Relaxed structures from a DFT study of Sc on Si's site at the double Shockley stacking fault (6,2) on (0001) in SiC (P63mc); 4H polytype

They can include metastable forms, forms that only their symmetry keeps from distorting, and reference structures, such as a clean host or a free molecule. Many lattices were held, and may come from another functional. Learned potentials proposed many of the starting structures, and made any amorphous part.

A periodic cell with the fault and a point defect at one site (144 C, 1 Sc and 143 Si atoms, charge -1), relaxed in r2SCAN:
288
Lattice="9.2277 -5.3276 0 0 10.6552 0 -1.538 0.8879 30.1994" pbc="T T T"
Si 4.614 -2.664 0.009
Si 7.691 -2.665 0.011
Si 3.076 -0.001 0.009
Si 6.152 -0.001 0.009
Si 1.538 2.664 0.009
Si 4.613 2.664 0.009
Si 7.689 2.663 0.01
Si 0 5.327 0.011
Si 3.076 5.328 0.011
Si 6.152 5.327 0.011
Si 1.537 7.991 0.008
Si 0 10.654 0.009
C 4.615 -2.665 1.897
C 7.691 -2.665 1.899
C 0.001 -0.001 1.897
C 3.077 -0.001 1.897
C 6.153 -0.001 1.897
C 1.539 2.663 1.897
C 4.615 2.663 1.897
C 7.69 2.663 1.899
C 0.001 5.327 1.899
C 3.077 5.327 1.899
C 6.153 5.326 1.899
C 1.539 7.99 1.897
Si 7.691 -4.441 2.527
Si 3.077 -1.777 2.526
Si 6.153 -1.777 2.527
Si 1.539 0.887 2.526
Si 4.615 0.887 2.526
Si 7.69 0.887 2.527
Si 0.001 3.551 2.527
Si 3.077 3.551 2.527
Si 6.152 3.55 2.527
Si 1.539 6.215 2.527
Si 4.615 6.215 2.527
Si 0.001 8.878 2.526
C 7.692 -4.441 4.419
C 3.078 -1.777 4.419
C 6.154 -1.777 4.419
C 1.54 0.887 4.419
C 4.616 0.887 4.419
C 7.691 0.887 4.419
C 0.002 3.55 4.419
C 3.078 3.551 4.419
C 6.153 3.55 4.419
C 1.54 6.214 4.419
C 4.615 6.214 4.419
C 0.002 8.878 4.419
Si 4.615 -2.665 5.043
Si 7.691 -2.665 5.043
Si 0.002 -0.001 5.042
Si 3.078 -0.001 5.042
Si 6.153 -0.001 5.043
Si 1.54 2.663 5.042
Si 4.615 2.663 5.043
Si 7.691 2.663 5.043
Si 0.002 5.326 5.043
Si 3.077 5.326 5.043
Si 6.153 5.326 5.042
Si 1.539 7.99 5.043
C 4.615 -2.664 6.927
C 7.691 -2.665 6.926
C 0.001 -0.001 6.926
C 3.078 -0.001 6.926
C 6.153 -0.001 6.926
C 1.539 2.663 6.926
C 4.615 2.663 6.926
C 7.691 2.663 6.926
C 0.002 5.327 6.926
C 3.077 5.327 6.927
C 6.153 5.327 6.926
C 1.539 7.991 6.926
Si 6.153 -3.553 7.559
Si 1.539 -0.888 7.559
Si 4.615 -0.889 7.56
Si 7.691 -0.889 7.559
Si 0.002 1.775 7.559
Si 3.077 1.775 7.559
Si 6.153 1.775 7.559
Si 1.539 4.439 7.56
Si 4.615 4.439 7.559
Si 7.691 4.439 7.56
Si 0.001 7.103 7.559
Si 3.077 7.103 7.56
C 6.153 -3.552 9.448
C 1.539 -0.887 9.447
C 4.615 -0.888 9.449
C 7.691 -0.888 9.448
C 0.002 1.775 9.447
C 3.077 1.775 9.447
C 6.153 1.775 9.448
C 1.539 4.44 9.449
C 4.615 4.439 9.448
C 7.691 4.439 9.449
C 0.001 7.103 9.448
C 3.077 7.103 9.448
Si 4.615 -2.664 10.077
Si 7.692 -2.665 10.075
Si 0.002 0 10.077
Si 3.077 0 10.077
Si 6.154 0 10.077
Si 1.539 2.663 10.077
Si 4.614 2.663 10.075
Si 7.691 2.663 10.077
Si 0.001 5.328 10.077
Si 3.078 5.327 10.077
Si 6.153 5.327 10.077
Si 1.539 7.992 10.075
C 4.615 -2.664 11.958
C 7.693 -2.665 11.953
C 0.002 0 11.958
C 3.077 0 11.958
C 6.153 0 11.958
C 1.539 2.664 11.958
C 4.613 2.662 11.954
C 7.69 2.663 11.958
C 0.001 5.328 11.958
C 3.077 5.328 11.958
C 6.152 5.327 11.958
C 1.539 7.994 11.954
Si 7.691 -4.44 12.589
Si 3.077 -1.776 12.589
Si 6.157 -1.778 12.587
Si 1.539 0.888 12.592
Si 4.614 0.888 12.589
Si 7.691 0.888 12.592
Si 6.149 3.549 12.586
Si 0.001 3.551 12.589
Si 3.077 3.551 12.589
Si 1.539 6.22 12.587
Si 4.615 6.215 12.592
Si 0.001 8.88 12.589
C 7.691 -4.441 14.468
C 3.078 -1.775 14.468
C 6.161 -1.781 14.463
C 1.539 0.888 14.472
C 4.615 0.886 14.468
C 7.691 0.887 14.474
C 6.145 3.547 14.463
C 0.003 3.552 14.468
C 3.076 3.552 14.468
C 1.539 6.225 14.463
C 4.615 6.215 14.474
C 0 8.88 14.468
Si 6.156 -3.554 15.105
Si 1.539 -0.887 15.107
Si 4.625 -0.894 15.091
Si 7.694 -0.89 15.105
Si 0.002 1.775 15.107
Si 3.076 1.775 15.107
Si 6.149 1.774 15.105
Si 4.612 4.438 15.105
Si 7.681 4.434 15.091
Si 1.539 4.451 15.091
Si 0.001 7.107 15.105
Si 3.077 7.107 15.105
C 1.539 -0.886 16.986
C 4.636 -0.9 16.955
C 7.697 -0.89 16.987
C 0.002 1.775 16.986
C 3.075 1.775 16.987
C 6.147 1.771 16.987
C 4.608 4.438 16.987
C 7.669 4.427 16.955
C 1.539 4.464 16.955
C -0.001 7.11 16.987
C 3.078 7.11 16.987
C 6.158 7.098 16.987
Si 4.623 -2.665 17.618
Si 7.697 -2.668 17.623
Si 3.104 -0.016 17.608
Si 6.158 -0.007 17.618
Si 1.538 2.696 17.608
Si 4.608 2.66 17.622
Si 7.681 2.663 17.618
Si 0.004 5.336 17.618
Si 3.073 5.336 17.618
Si 6.147 5.321 17.618
Si 1.539 7.999 17.622
Si -0.027 10.639 17.608
C 3.249 -0.1 19.431
C 1.538 2.864 19.431
C -0.173 10.556 19.431
C 7.696 -2.667 19.507
C 6.184 -0.009 19.507
C 7.666 2.64 19.506
C 4.607 2.66 19.507
C 6.119 5.319 19.506
C -0.009 5.361 19.506
C 3.084 5.36 19.507
C 1.538 7.999 19.507
C 4.638 7.968 19.507
Si 3.105 -1.787 20.119
Si 6.16 -1.781 20.13
Sc 1.538 0.888 20.149
Si 4.638 0.869 20.119
Si 7.689 0.888 20.131
Si 6.143 3.547 20.13
Si 0.004 3.583 20.119
Si 3.071 3.583 20.119
Si 1.537 6.226 20.13
Si 4.613 6.216 20.131
Si 7.665 6.196 20.119
Si -0.029 8.868 20.119
C 7.689 -4.44 22.024
C 3.075 -1.774 22.024
C 6.152 -1.776 22.025
C 4.612 0.888 22.024
C 7.689 0.889 22.025
C 0 3.552 22.024
C 3.074 3.552 22.024
C 6.15 3.552 22.025
C 1.537 6.217 22.025
C 4.613 6.216 22.025
C -0.001 8.881 22.024
C 1.537 0.889 22.261
Si 6.152 -3.553 22.65
Si 4.611 -0.886 22.652
Si 7.691 -0.888 22.651
Si -0.003 1.778 22.691
Si 3.077 1.778 22.691
Si 6.149 1.775 22.651
Si 1.537 4.437 22.652
Si 4.611 4.44 22.65
Si 7.691 4.442 22.651
Si -0.002 7.106 22.651
Si 3.075 7.106 22.651
Si 1.537 9.766 22.69
C 4.61 -0.886 24.555
C 7.686 -0.885 24.552
C -0.023 1.789 24.588
C 3.097 1.789 24.588
C 6.154 1.777 24.552
C 1.537 4.437 24.555
C 4.615 4.442 24.552
C 7.691 4.441 24.555
C -0.002 7.101 24.552
C 3.076 7.101 24.552
C 6.148 7.105 24.552
C 1.537 9.742 24.588
Si 6.149 -1.775 25.17
Si 1.537 0.888 25.16
Si 4.62 0.89 25.183
Si 7.689 0.888 25.17
Si -0.006 3.557 25.183
Si 3.08 3.557 25.183
Si 6.153 3.553 25.17
Si 1.537 6.214 25.17
Si 4.613 6.216 25.17
Si 7.682 6.218 25.183
Si -0.002 8.873 25.183
Si 3.077 8.873 25.183
C 3.08 -1.778 27.073
C 6.152 -1.777 27.065
C 1.537 0.888 27.063
C 4.618 0.885 27.073
C 7.689 0.888 27.065
C -0.001 3.557 27.073
C 3.075 3.557 27.073
C 6.15 3.551 27.064
C 1.537 6.217 27.065
C 4.613 6.215 27.065
C 7.685 6.213 27.073
C -0.005 8.877 27.073
Si 4.616 -2.665 27.694
Si 7.689 -2.664 27.693
Si 0 0 27.691
Si 3.075 0 27.692
Si 6.153 -0.002 27.694
Si 1.537 2.663 27.692
Si 4.613 2.664 27.693
Si 7.687 2.663 27.694
Si 0 5.33 27.695
Si 3.075 5.33 27.695
Si 6.149 5.326 27.694
Si 1.537 7.992 27.693
C 4.616 -2.665 29.591
C 7.69 -2.664 29.589
C 0 -0.001 29.589
C 3.076 -0.001 29.589
C 6.153 -0.002 29.59
C 1.538 2.663 29.589
C 4.613 2.663 29.589
C 7.688 2.663 29.59
C 0 5.329 29.591
C 3.075 5.329 29.591
C 6.15 5.326 29.59
C 1.538 7.991 29.589

A periodic cell with the fault and a point defect at one site (144 C, 1 Sc and 143 Si atoms, charge -1), relaxed in r2SCAN:
288
Lattice="9.2277 -5.3276 0 0 10.6552 0 -1.538 0.8879 30.1994" pbc="T T T"
Si 4.623 -2.665 0.005
Si 7.696 -2.667 0.009
Si 6.158 -0.007 0.005
Si 4.607 2.661 0.01
Si 7.68 2.662 0.006
Si 0.003 5.337 0.005
Si 3.073 5.337 0.006
Si 6.145 5.321 0.005
Si 1.538 7.999 0.01
C 3.253 -0.102 1.818
C 1.539 2.868 1.819
C 9.052 5.226 1.819
C 7.699 -2.668 1.894
C 6.187 -0.009 1.892
C 7.665 2.639 1.892
C 4.606 2.66 1.894
C 6.118 5.319 1.891
C -0.009 5.363 1.892
C 3.085 5.362 1.892
C 1.538 8.001 1.894
C 4.64 7.967 1.892
Si 3.11 -1.786 2.51
Si 6.163 -1.781 2.52
Sc 1.539 0.888 2.528
Si 4.64 0.864 2.511
Si 7.69 0.888 2.522
Si 6.142 3.546 2.52
Si 0.009 3.586 2.511
Si 3.068 3.586 2.511
Si 1.538 6.228 2.52
Si 4.614 6.216 2.522
Si 7.665 6.192 2.511
Si -0.033 8.87 2.511
C 3.081 -1.774 4.42
C 6.155 -1.777 4.42
C 4.616 0.884 4.42
C 7.691 0.888 4.423
C 0.005 3.555 4.421
C 3.073 3.555 4.421
C 6.151 3.551 4.42
C 1.539 6.218 4.42
C 4.615 6.216 4.423
C 7.69 6.211 4.42
C -0.003 8.881 4.421
C 1.539 0.888 4.638
Si 4.616 -2.662 5.041
Si 7.695 -2.666 5.035
Si 6.152 -0.001 5.041
Si 4.611 2.662 5.034
Si 7.69 2.665 5.041
Si 0.002 5.328 5.041
Si 3.075 5.328 5.041
Si 6.153 5.327 5.041
Si 1.539 7.997 5.034
Si 0.001 0 5.079
Si 3.077 0 5.078
Si 1.539 2.664 5.079
C 4.619 -2.664 6.937
C 7.693 -2.664 6.933
C 6.155 -0.002 6.937
C 4.612 2.663 6.933
C 7.686 2.664 6.937
C 0.002 5.332 6.937
C 3.075 5.332 6.937
C 6.15 5.325 6.937
C 1.539 7.995 6.933
C 3.096 -0.011 6.971
C 1.539 2.686 6.971
C -0.018 10.645 6.971
Si 6.155 -3.554 7.56
Si 1.539 -0.887 7.57
Si 4.624 -0.892 7.577
Si 7.694 -0.888 7.56
Si 0.001 1.776 7.57
Si 3.076 1.776 7.57
Si 6.15 1.774 7.56
Si 4.611 4.44 7.56
Si 7.681 4.435 7.577
Si 1.539 4.451 7.577
Si -0.001 7.107 7.56
Si 3.078 7.107 7.56
C 6.153 -3.553 9.46
C 1.538 -0.888 9.467
C 4.621 -0.891 9.472
C 7.692 -0.887 9.46
C -0.001 1.777 9.468
C 3.077 1.777 9.467
C 6.151 1.775 9.46
C 1.538 4.448 9.472
C 4.612 4.44 9.46
C 7.683 4.437 9.472
C -0.001 7.106 9.46
C 3.077 7.106 9.46
Si 4.617 -2.665 10.083
Si 7.69 -2.663 10.081
Si 3.079 -0.001 10.082
Si 6.155 0 10.083
Si 1.538 2.667 10.082
Si 4.614 2.664 10.081
Si 7.688 2.662 10.083
Si 0 5.331 10.083
Si 3.077 5.331 10.083
Si 6.149 5.327 10.083
Si 1.538 7.992 10.081
Si -0.002 10.655 10.082
C 4.615 -2.665 11.974
C 7.69 -2.663 11.972
C 0 0 11.973
C 3.077 0 11.973
C 6.154 0.001 11.974
C 1.538 2.665 11.973
C 4.615 2.665 11.972
C 7.69 2.663 11.974
C -0.001 5.329 11.974
C 3.078 5.329 11.974
C 6.151 5.329 11.974
C 1.538 7.991 11.972
Si 7.69 -4.439 12.595
Si 3.076 -1.776 12.595
Si 6.152 -1.775 12.595
Si 1.538 0.888 12.595
Si 4.615 0.888 12.595
Si 7.69 0.888 12.598
Si 0 3.552 12.595
Si 3.077 3.553 12.595
Si 6.152 3.552 12.595
Si 1.538 6.216 12.595
Si 4.614 6.216 12.598
Si 0 8.879 12.595
C 7.69 -4.439 14.484
C 3.076 -1.776 14.484
C 6.152 -1.776 14.485
C 1.539 0.888 14.484
C 4.615 0.888 14.484
C 7.69 0.888 14.486
C 0 3.552 14.484
C 3.077 3.552 14.484
C 6.152 3.552 14.485
C 1.539 6.216 14.485
C 4.615 6.216 14.486
C 0.001 8.879 14.484
Si 6.153 -3.551 15.109
Si 1.538 -0.888 15.108
Si 4.614 -0.888 15.108
Si 7.69 -0.888 15.109
Si 0.001 1.776 15.108
Si 3.076 1.776 15.108
Si 6.152 1.776 15.109
Si 1.539 4.44 15.108
Si 4.614 4.44 15.109
Si 7.691 4.44 15.108
Si 0.001 7.104 15.109
Si 3.076 7.104 15.109
C 6.153 -3.552 16.996
C 1.538 -0.888 16.995
C 4.614 -0.888 16.995
C 7.69 -0.888 16.996
C 0.001 1.776 16.995
C 3.076 1.776 16.995
C 6.152 1.776 16.996
C 1.539 4.439 16.995
C 4.614 4.439 16.996
C 7.69 4.44 16.995
C 0.001 7.103 16.996
C 3.076 7.103 16.996
Si 4.614 -2.664 17.621
Si 7.69 -2.664 17.622
Si 0 0 17.621
Si 3.076 0 17.621
Si 6.152 0 17.621
Si 1.538 2.664 17.621
Si 4.614 2.664 17.621
Si 7.69 2.664 17.621
Si 0 5.327 17.621
Si 3.076 5.327 17.621
Si 6.152 5.328 17.621
Si 1.538 7.991 17.621
C 4.614 -2.663 19.506
C 7.69 -2.663 19.506
C 0 0.001 19.506
C 3.075 0.001 19.505
C 6.151 0 19.506
C 1.538 2.664 19.506
C 4.613 2.664 19.506
C 7.69 2.664 19.506
C 0 5.328 19.506
C 3.076 5.328 19.506
C 6.152 5.328 19.506
C 1.537 7.992 19.506
Si 7.689 -4.439 20.134
Si 3.075 -1.775 20.133
Si 6.151 -1.775 20.134
Si 1.537 0.889 20.134
Si 4.613 0.888 20.133
Si 7.689 0.888 20.133
Si 0 3.552 20.134
Si 3.075 3.552 20.134
Si 6.151 3.553 20.133
Si 1.537 6.216 20.133
Si 4.614 6.216 20.133
Si -0.001 8.88 20.134
C 7.689 -4.439 22.016
C 3.075 -1.775 22.015
C 6.151 -1.775 22.016
C 1.537 0.889 22.016
C 4.612 0.889 22.015
C 7.689 0.888 22.015
C -0.001 3.552 22.016
C 3.075 3.552 22.016
C 6.151 3.553 22.015
C 1.536 6.216 22.015
C 4.613 6.216 22.015
C -0.001 8.88 22.016
Si 4.613 -0.887 22.65
Si 6.151 1.777 22.647
Si 4.612 4.44 22.65
Si -0.001 7.105 22.65
Si 3.075 7.104 22.647
Si 6.151 -3.551 22.651
Si 1.537 -0.887 22.651
Si 7.689 -0.887 22.651
Si -0.001 1.777 22.652
Si 3.075 1.777 22.651
Si 1.537 4.44 22.651
Si 7.689 4.441 22.651
C 6.151 -3.551 24.538
C 1.537 -0.887 24.538
C 4.613 -0.887 24.536
C 7.689 -0.887 24.538
C -0.001 1.777 24.538
C 3.075 1.777 24.538
C 6.151 1.777 24.531
C 1.537 4.441 24.538
C 4.612 4.44 24.536
C 7.689 4.44 24.538
C -0.001 7.105 24.536
C 3.075 7.104 24.531
Si 7.689 -4.439 25.17
Si 6.151 -1.775 25.168
Si 1.537 0.889 25.17
Si 4.615 0.889 25.164
Si 7.687 0.89 25.164
Si -0.001 3.552 25.17
Si 3.075 3.552 25.169
Si 6.15 3.55 25.165
Si 1.539 6.218 25.165
Si 4.611 6.217 25.164
Si -0.001 8.88 25.168
Si 3.076 8.878 25.164
C 6.152 -1.776 27.048
C 1.54 0.887 27.048
C 4.618 0.889 27.041
C 7.686 0.893 27.041
C 6.149 3.548 27.041
C 0 3.555 27.048
C 3.075 3.552 27.048
C 1.54 6.22 27.041
C 4.608 6.216 27.041
C 7.687 6.215 27.048
C 0 8.88 27.048
C 3.078 8.875 27.041
Si 7.69 -2.664 27.69
Si 0 0.001 27.69
Si 3.085 -0.005 27.674
Si 6.154 0 27.686
Si 1.537 2.664 27.69
Si 4.612 2.662 27.686
Si 7.688 2.667 27.686
Si -0.001 5.339 27.674
Si 3.073 5.328 27.686
Si 6.142 5.322 27.674
Si 1.539 7.994 27.686
Si 4.615 7.99 27.686
C 3.099 -0.013 29.543
C 6.13 5.315 29.543
C 0 5.354 29.543
C 7.692 -2.665 29.575
C 0 0.003 29.575
C 6.159 -0.001 29.574
C 1.536 2.663 29.575
C 4.609 2.658 29.574
C 7.687 2.671 29.574
C 3.068 5.327 29.574
C 1.541 7.999 29.574
C 4.619 7.986 29.574
Si 1.567 0.872 30.196
Si 0 3.586 30.196
Si 7.661 6.199 30.196

A periodic cell with the fault and a point defect at one site (144 C, 1 Sc and 143 Si atoms, charge -1), relaxed in r2SCAN:
288
Lattice="9.2277 -5.3276 0 0 10.6552 0 -1.538 0.8879 30.1994" pbc="T T T"
Si 4.622 -2.668 0.002
Si 6.152 0 0.011
Si 4.607 2.66 0.002
Si 0.001 5.337 0.002
Si 3.077 5.328 0.011
C 4.616 -2.665 1.896
C 7.69 -2.662 1.895
C 3.079 0 1.895
C 6.153 0 1.902
C 1.54 2.665 1.895
C 4.614 2.663 1.897
C 7.69 2.662 1.895
C 0.001 5.329 1.896
C 3.077 5.328 1.902
C 6.151 5.327 1.895
C 1.54 7.99 1.895
C 0.001 0 2.078
Si 7.695 -4.442 2.547
Si 3.075 -1.775 2.522
Si 6.155 -1.777 2.525
Si 1.535 0.886 2.547
Si 4.613 0.887 2.525
Si 7.69 0.89 2.525
Si 0.001 3.55 2.522
Si 3.075 3.551 2.525
Si 6.155 3.553 2.522
Si 1.54 6.218 2.525
Si 4.617 6.214 2.525
Si 0.001 8.884 2.547
C 7.673 -4.429 4.448
C 3.075 -1.775 4.425
C 6.151 -1.774 4.425
C 1.557 0.898 4.448
C 4.618 0.889 4.425
C 7.691 0.885 4.425
C 0.001 3.55 4.425
C 3.079 3.553 4.425
C 6.155 3.553 4.425
C 1.539 6.213 4.425
C 4.612 6.217 4.425
C 0.001 8.859 4.448
Si 4.613 -2.663 5.042
Si 7.687 -2.661 5.05
Si 0.001 0 5.03
Si 3.081 0.003 5.05
Si 6.153 0 5.042
Si 4.617 2.665 5.042
Si 0.001 5.326 5.042
Si 3.077 5.328 5.042
Si 6.149 5.33 5.05
Si 1.539 7.987 5.05
Si 1.543 2.666 5.05
Si 7.691 2.659 5.05
C 4.615 -2.664 6.936
C 7.69 -2.66 6.941
C 0 0 6.933
C 3.08 -0.001 6.941
C 6.152 0 6.936
C 1.539 2.668 6.941
C 4.614 2.664 6.936
C 7.687 2.662 6.941
C 0.001 5.329 6.936
C 3.077 5.328 6.936
C 6.149 5.326 6.941
C 1.542 7.99 6.941
Si 6.153 -3.552 7.563
Si 1.538 -0.887 7.561
Si 4.616 -0.889 7.564
Si 7.691 -0.886 7.564
Si 0.001 1.776 7.561
Si 3.076 1.776 7.563
Si 6.151 1.776 7.564
Si 1.538 4.442 7.564
Si 4.613 4.439 7.564
Si 7.691 4.44 7.561
Si 0.001 7.104 7.563
Si 3.078 7.103 7.564
C 6.152 -3.551 9.459
C 1.538 -0.888 9.459
C 4.615 -0.888 9.46
C 7.691 -0.886 9.46
C 0.001 1.776 9.459
C 3.076 1.776 9.459
C 6.151 1.776 9.46
C 1.538 4.441 9.46
C 4.613 4.439 9.46
C 7.69 4.44 9.459
C 0.001 7.104 9.459
C 3.078 7.103 9.46
Si 4.615 -2.664 10.08
Si 7.691 -2.663 10.079
Si 0.001 0 10.079
Si 3.077 0 10.079
Si 6.152 0 10.081
Si 1.538 2.664 10.079
Si 4.614 2.664 10.08
Si 7.69 2.664 10.079
Si 0.001 5.329 10.081
Si 3.077 5.328 10.081
Si 6.152 5.328 10.079
Si 1.539 7.992 10.079
C 4.615 -2.664 11.969
C 7.691 -2.663 11.969
C 0.001 0 11.968
C 3.077 0 11.969
C 6.153 0 11.97
C 1.539 2.664 11.969
C 4.615 2.664 11.97
C 7.691 2.664 11.969
C 0.001 5.328 11.97
C 3.077 5.328 11.97
C 6.153 5.328 11.969
C 1.539 7.992 11.969
Si 7.691 -4.44 12.593
Si 3.077 -1.776 12.593
Si 6.153 -1.776 12.594
Si 1.539 0.888 12.593
Si 4.615 0.888 12.594
Si 7.691 0.888 12.594
Si 0.001 3.552 12.593
Si 3.077 3.552 12.594
Si 6.153 3.552 12.593
Si 1.539 6.216 12.594
Si 4.615 6.216 12.594
Si 0.001 8.88 12.593
C 7.69 -4.44 14.481
C 3.076 -1.776 14.481
C 6.153 -1.776 14.481
C 1.539 0.888 14.481
C 4.615 0.888 14.481
C 7.691 0.888 14.481
C 0.001 3.552 14.481
C 3.077 3.552 14.482
C 6.153 3.552 14.481
C 1.539 6.216 14.481
C 4.615 6.216 14.481
C 0.001 8.88 14.481
Si 6.153 -3.552 15.107
Si 1.538 -0.888 15.107
Si 4.614 -0.888 15.107
Si 7.691 -0.888 15.107
Si 0.001 1.776 15.107
Si 3.077 1.776 15.107
Si 6.153 1.776 15.107
Si 1.539 4.44 15.107
Si 4.615 4.44 15.107
Si 7.69 4.44 15.107
Si 0.001 7.104 15.107
Si 3.077 7.104 15.107
C 6.152 -3.551 16.993
C 1.538 -0.887 16.993
C 4.614 -0.888 16.993
C 7.69 -0.888 16.993
C 0 1.776 16.993
C 3.076 1.776 16.993
C 6.152 1.776 16.993
C 1.539 4.44 16.993
C 4.615 4.44 16.993
C 7.69 4.44 16.993
C 0 7.104 16.993
C 3.076 7.104 16.993
Si 4.614 -2.663 17.621
Si 7.69 -2.664 17.621
Si 0 0.001 17.621
Si 3.076 0.001 17.62
Si 6.152 0 17.62
Si 1.538 2.664 17.621
Si 4.615 2.664 17.621
Si 7.69 2.664 17.621
Si 0 5.328 17.621
Si 3.077 5.328 17.62
Si 6.152 5.328 17.621
Si 1.538 7.992 17.62
C 4.613 -2.663 19.504
C 7.689 -2.663 19.505
C -0.001 0.001 19.505
C 3.075 0.002 19.503
C 6.151 0 19.503
C 1.538 2.665 19.504
C 4.614 2.665 19.504
C 7.689 2.665 19.504
C 0 5.328 19.504
C 3.076 5.329 19.504
C 6.152 5.329 19.505
C 1.537 7.993 19.503
Si 7.689 -4.439 20.136
Si 3.075 -1.774 20.132
Si 6.151 -1.776 20.135
Si 1.537 0.89 20.135
Si 4.613 0.889 20.132
Si 7.689 0.888 20.133
Si 0 3.552 20.135
Si 3.076 3.553 20.132
Si 6.152 3.553 20.135
Si 1.537 6.217 20.132
Si 4.614 6.217 20.135
Si -0.001 8.881 20.135
C 7.689 -4.438 22.017
C 3.074 -1.774 22.012
C 6.15 -1.776 22.016
C 1.536 0.89 22.016
C 4.613 0.889 22.011
C 7.689 0.888 22.012
C -0.001 3.552 22.016
C 3.076 3.554 22.012
C 6.152 3.553 22.016
C 1.537 6.217 22.011
C 4.613 6.218 22.016
C -0.002 8.881 22.016
Si 4.611 -0.886 22.649
Si 3.076 1.779 22.649
Si 6.151 1.775 22.649
Si 1.539 4.442 22.649
Si -0.002 7.103 22.649
Si 3.073 7.106 22.649
Si 6.152 -3.552 22.657
Si 1.537 -0.887 22.651
Si 7.689 -0.887 22.651
Si -0.003 1.776 22.656
Si 4.613 4.441 22.651
Si 7.689 4.443 22.656
C 6.153 -3.552 24.545
C 1.537 -0.887 24.536
C 4.609 -0.886 24.532
C 7.689 -0.888 24.536
C -0.002 1.776 24.544
C 3.079 1.78 24.532
C 6.152 1.772 24.532
C 1.542 4.442 24.532
C 4.614 4.441 24.536
C 7.689 4.443 24.544
C -0.001 7.1 24.532
C 3.072 7.107 24.532
Si 7.689 -4.439 25.197
Si 3.073 -1.774 25.17
Si 6.146 -1.771 25.165
Si 1.543 0.892 25.165
Si 4.613 0.889 25.167
Si 7.689 0.886 25.17
Si 6.151 3.546 25.165
Si 0.005 3.556 25.165
Si 3.078 3.554 25.17
Si 1.538 6.217 25.167
Si 4.608 6.219 25.165
Si 0 8.874 25.165
C 6.14 -1.766 27.034
C 1.552 0.894 27.034
C 4.614 0.888 27.046
C 6.15 3.537 27.034
C 0.012 3.562 27.034
C 1.538 6.216 27.046
C 4.6 6.222 27.034
C 0.002 8.865 27.034
C 7.69 -4.439 27.096
C 3.074 -1.774 27.052
C 7.69 0.886 27.052
C 3.078 3.553 27.052
Si 4.615 -2.664 27.684
Si 7.69 -2.616 27.683
Si 0.041 -0.023 27.683
Si 3.081 0.001 27.692
Si 6.149 0.005 27.692
Si 1.537 2.664 27.684
Si 4.612 2.659 27.691
Si 7.69 2.666 27.684
Si 0.003 5.333 27.691
Si 3.07 5.329 27.692
Si 6.111 5.305 27.683
Si 1.54 7.987 27.692
C 7.691 -2.431 29.499
C 0.201 -0.115 29.499
C 5.951 5.212 29.499
C 4.621 -2.667 29.576
C 3.115 -0.007 29.583
C 6.139 0.037 29.583
C 4.59 2.634 29.583
C 1.532 2.66 29.576
C 7.69 2.672 29.576
C 3.038 5.321 29.583
C 0.014 5.365 29.583
C 1.563 7.962 29.583
Sc 7.69 -4.439 30.138
Si 6.154 -1.739 30.193
Si 1.569 0.869 30.193
Si 6.12 3.535 30.193
Si -0.001 3.588 30.193
Si 4.584 6.196 30.193
Si 0.033 8.863 30.193
